Relaxed structures from a DFT study of MoO2Cl2 adsorbed on a free monolayer of WSe2

They can include metastable forms and reference structures, such as a clean host or a free molecule. Learned potentials proposed many of the starting structures, and made any amorphous part.

A slab (Cl2MoO2Se32W16), relaxed in r2SCAN+rVV10 with the first atom held:
53
Lattice="13.1999 0 0 -6.5999 11.4314 0 0 0 24" pbc="T T F"
Se 1.65 0.953 5
Se 4.949 0.953 5
Se 8.249 0.953 4.999
Se 11.55 0.953 4.998
Se 0 3.811 4.999
Se 3.3 3.81 5
Se 6.599 3.811 5
Se 9.899 3.812 4.998
Se -1.65 6.669 4.999
Se 1.65 6.669 4.999
Se 4.949 6.668 4.999
Se 8.25 6.668 4.998
Se -3.3 9.526 4.998
Se 0 9.527 4.999
Se 3.299 9.526 4.997
Se 6.6 9.526 4.997
W -0.001 1.906 6.663
W 3.3 1.905 6.665
W 6.6 1.905 6.665
W 9.899 1.907 6.662
W -1.651 4.763 6.663
W 1.65 4.763 6.663
W 4.95 4.763 6.665
W 8.25 4.763 6.664
W -3.3 7.621 6.663
W 0 7.621 6.663
W 3.3 7.623 6.663
W 6.6 7.62 6.662
W -4.95 10.478 6.663
W -1.65 10.479 6.663
W 1.651 10.479 6.663
W 4.948 10.478 6.662
Se 1.648 0.952 8.328
Se 4.95 0.952 8.33
Se 8.251 0.952 8.328
Se 11.547 0.952 8.324
Se -0.001 3.812 8.327
Se 3.299 3.811 8.33
Se 6.6 3.811 8.329
Se 9.9 3.81 8.329
Se -1.651 6.668 8.328
Se 1.65 6.669 8.328
Se 4.95 6.67 8.328
Se 8.249 6.669 8.329
Se -3.299 9.525 8.327
Se 0.001 9.527 8.328
Se 3.301 9.527 8.33
Se 6.597 9.524 8.324
O 5.097 10.576 11.235
Cl -0.155 2.046 11.658
Cl -4.924 10.217 11.666
Mo 6.342 11.277 12.116
O 5.963 11.068 13.734
